Relaxed structures from a DFT study of SiBr adsorbed on Si-terminated tetragonal WSi2(112)

They can include metastable forms and reference structures, such as a clean host or a free molecule. Learned potentials proposed many of the starting structures, and made any amorphous part.

A slab (BrSi61W24), relaxed in rev-vdW-DF2 with the first 48 atoms held:
86
Lattice="12.8777 0 0 -3.2607 9.6582 0 0 0 25" pbc="T T F"
Si 3.079 3.092 6
Si 9.518 3.092 6
Si -0.154 6.311 6
Si 6.285 6.311 6
Si 3.051 9.531 6
Si 9.49 9.531 6
Si 5.51 2.3 6.67
Si 11.949 2.3 6.67
Si 2.276 5.519 6.67
Si 8.715 5.519 6.67
Si -0.957 8.739 6.67
Si 5.482 8.739 6.67
W 1.479 1.485 7.322
W 7.918 1.485 7.322
W 4.685 4.705 7.322
W 11.124 4.705 7.322
W 1.451 7.924 7.322
W 7.89 7.924 7.322
Si 3.887 0.671 7.973
Si 10.326 0.671 7.973
Si 0.654 3.89 7.973
Si 7.093 3.89 7.973
Si 3.86 7.109 7.973
Si 10.299 7.109 7.973
Si 3.085 3.098 8.643
Si 9.524 3.098 8.643
Si -0.148 6.317 8.643
Si 6.29 6.317 8.643
Si 3.057 9.537 8.643
Si 9.496 9.537 8.643
W 5.493 2.283 9.294
W 11.932 2.283 9.294
W 2.26 5.503 9.294
W 8.699 5.503 9.294
W -0.973 8.722 9.294
W 5.465 8.722 9.294
Si 1.462 1.468 9.946
Si 7.901 1.468 9.946
Si 4.668 4.688 9.946
Si 11.107 4.688 9.946
Si 1.435 7.907 9.946
Si 7.874 7.907 9.946
Si 3.893 0.676 10.616
Si 10.332 0.676 10.616
Si 0.66 3.896 10.616
Si 7.099 3.896 10.616
Si 3.866 7.115 10.616
Si 10.304 7.115 10.616
W 3.075 3.084 11.282
W 9.511 3.09 11.283
W -0.146 6.311 11.293
W 6.274 6.31 11.283
W 3.05 9.522 11.306
W 9.489 9.538 11.293
Si 5.492 2.304 11.899
Si 11.952 2.296 11.886
Si 2.275 5.497 11.896
Si 8.706 5.518 11.879
Si -0.968 8.726 11.926
Si 5.471 8.741 11.894
Si 1.473 7.874 12.527
Si 1.458 1.483 12.726
Si 7.928 1.484 12.716
Si 4.672 4.659 12.75
Si 11.082 4.678 12.732
Si 7.852 7.884 12.73
W 3.94 0.671 13.181
W 10.349 0.718 13.187
W 0.694 3.931 13.2
W 7.128 3.945 13.182
W 3.89 7.141 13.182
W 10.313 7.131 13.171
Si 3.102 2.999 13.92
Si 9.485 3.092 13.909
Si -0.216 6.29 13.925
Si 6.269 6.278 13.907
Si 3.092 9.505 13.926
Si 9.366 9.505 13.895
Si 5.808 2.202 14.417
Si 11.873 2.53 14.396
Si 2.622 5.329 14.398
Si 8.797 5.574 14.395
Si 5.711 8.655 14.42
Si -1.271 9.066 14.482
Si 0.935 8.348 14.906
Br 1.662 8.162 17.043

A slab (BrSi61W24), relaxed in rev-vdW-DF2 with the first 48 atoms held:
86
Lattice="12.8777 0 0 -3.2607 9.6582 0 0 0 25" pbc="T T F"
Si 3.079 3.092 6
Si 9.518 3.092 6
Si -0.154 6.311 6
Si 6.285 6.311 6
Si 3.051 9.531 6
Si 9.49 9.531 6
Si 5.51 2.3 6.67
Si 11.949 2.3 6.67
Si 2.276 5.519 6.67
Si 8.715 5.519 6.67
Si -0.957 8.739 6.67
Si 5.482 8.739 6.67
W 1.479 1.485 7.322
W 7.918 1.485 7.322
W 4.685 4.705 7.322
W 11.124 4.705 7.322
W 1.451 7.924 7.322
W 7.89 7.924 7.322
Si 3.887 0.671 7.973
Si 10.326 0.671 7.973
Si 0.654 3.89 7.973
Si 7.093 3.89 7.973
Si 3.86 7.109 7.973
Si 10.299 7.109 7.973
Si 3.085 3.098 8.643
Si 9.524 3.098 8.643
Si -0.148 6.317 8.643
Si 6.29 6.317 8.643
Si 3.057 9.537 8.643
Si 9.496 9.537 8.643
W 5.493 2.283 9.294
W 11.932 2.283 9.294
W 2.26 5.503 9.294
W 8.699 5.503 9.294
W -0.973 8.722 9.294
W 5.465 8.722 9.294
Si 1.462 1.468 9.946
Si 7.901 1.468 9.946
Si 4.668 4.688 9.946
Si 11.107 4.688 9.946
Si 1.435 7.907 9.946
Si 7.874 7.907 9.946
Si 3.893 0.676 10.616
Si 10.332 0.676 10.616
Si 0.66 3.896 10.616
Si 7.099 3.896 10.616
Si 3.866 7.115 10.616
Si 10.304 7.115 10.616
W 3.073 3.09 11.277
W 9.509 3.094 11.265
W -0.15 6.31 11.285
W 6.274 6.313 11.28
W 3.049 9.525 11.266
W 9.504 9.518 11.334
Si 5.503 2.305 11.875
Si 11.954 2.295 11.885
Si 2.267 5.509 11.882
Si 8.7 5.506 11.862
Si 5.474 8.732 11.882
Si -0.973 8.733 11.981
Si 1.475 7.911 12.632
Si 7.873 1.461 12.742
Si 4.659 4.672 12.749
Si 11.082 4.691 12.724
Si 1.491 1.478 12.761
Si 7.85 7.926 12.753
W 3.951 0.706 13.175
W 10.321 0.719 13.165
W 0.687 3.93 13.185
W 7.11 3.915 13.177
W 3.88 7.147 13.191
W 10.316 7.095 13.211
Si 12.624 0.03 13.927
Si 3.076 3.044 13.898
Si 9.455 3.095 13.876
Si -0.194 6.263 13.905
Si 6.235 6.33 13.895
Si 3.022 9.511 13.885
Si 8.593 5.676 14.335
Si 5.585 2.328 14.384
Si 11.782 2.602 14.399
Si 2.471 5.43 14.387
Si 5.416 8.939 14.402
Si -0.365 8.569 14.607
Si -2.491 8.276 15.427
Br 9.376 8.084 17.424

A slab (BrSi61W24), relaxed in rev-vdW-DF2 with the first 48 atoms held:
86
Lattice="12.8777 0 0 -3.2607 9.6582 0 0 0 25" pbc="T T F"
Si 3.079 3.092 6
Si 9.518 3.092 6
Si -0.154 6.311 6
Si 6.285 6.311 6
Si 3.051 9.531 6
Si 9.49 9.531 6
Si 5.51 2.3 6.67
Si 11.949 2.3 6.67
Si 2.276 5.519 6.67
Si 8.715 5.519 6.67
Si -0.957 8.739 6.67
Si 5.482 8.739 6.67
W 1.479 1.485 7.322
W 7.918 1.485 7.322
W 4.685 4.705 7.322
W 11.124 4.705 7.322
W 1.451 7.924 7.322
W 7.89 7.924 7.322
Si 3.887 0.671 7.973
Si 10.326 0.671 7.973
Si 0.654 3.89 7.973
Si 7.093 3.89 7.973
Si 3.86 7.109 7.973
Si 10.299 7.109 7.973
Si 3.085 3.098 8.643
Si 9.524 3.098 8.643
Si -0.148 6.317 8.643
Si 6.29 6.317 8.643
Si 3.057 9.537 8.643
Si 9.496 9.537 8.643
W 5.493 2.283 9.294
W 11.932 2.283 9.294
W 2.26 5.503 9.294
W 8.699 5.503 9.294
W -0.973 8.722 9.294
W 5.465 8.722 9.294
Si 1.462 1.468 9.946
Si 7.901 1.468 9.946
Si 4.668 4.688 9.946
Si 11.107 4.688 9.946
Si 1.435 7.907 9.946
Si 7.874 7.907 9.946
Si 3.893 0.676 10.616
Si 10.332 0.676 10.616
Si 0.66 3.896 10.616
Si 7.099 3.896 10.616
Si 3.866 7.115 10.616
Si 10.304 7.115 10.616
W 3.072 3.09 11.284
W 9.514 3.084 11.282
W -0.165 6.311 11.282
W 6.294 6.311 11.293
W 3.05 9.538 11.293
W 9.489 9.523 11.305
Si 5.512 2.296 11.886
Si 11.931 2.304 11.899
Si 2.267 5.519 11.879
Si 8.714 5.497 11.896
Si -0.968 8.741 11.895
Si 5.472 8.725 11.926
Si 7.913 7.874 12.527
Si 1.488 1.485 12.715
Si 7.897 1.484 12.726
Si 4.645 4.678 12.729
Si 1.413 7.882 12.732
Si 11.11 4.659 12.751
W 3.909 0.719 13.188
W 10.379 0.67 13.181
W 0.688 3.946 13.183
W 7.134 3.931 13.2
W 3.874 7.13 13.171
W 10.329 7.141 13.182
Si 9.542 2.999 13.92
Si 3.047 3.092 13.907
Si -0.17 6.279 13.907
Si 6.223 6.289 13.926
Si 2.925 9.504 13.894
Si 9.53 9.504 13.925
Si -0.628 2.199 14.417
Si 5.438 2.526 14.397
Si 9.06 5.328 14.399
Si 2.37 5.564 14.395
Si -0.724 8.651 14.421
Si 5.165 9.068 14.484
Si 7.37 8.347 14.906
Br 8.096 8.159 17.043
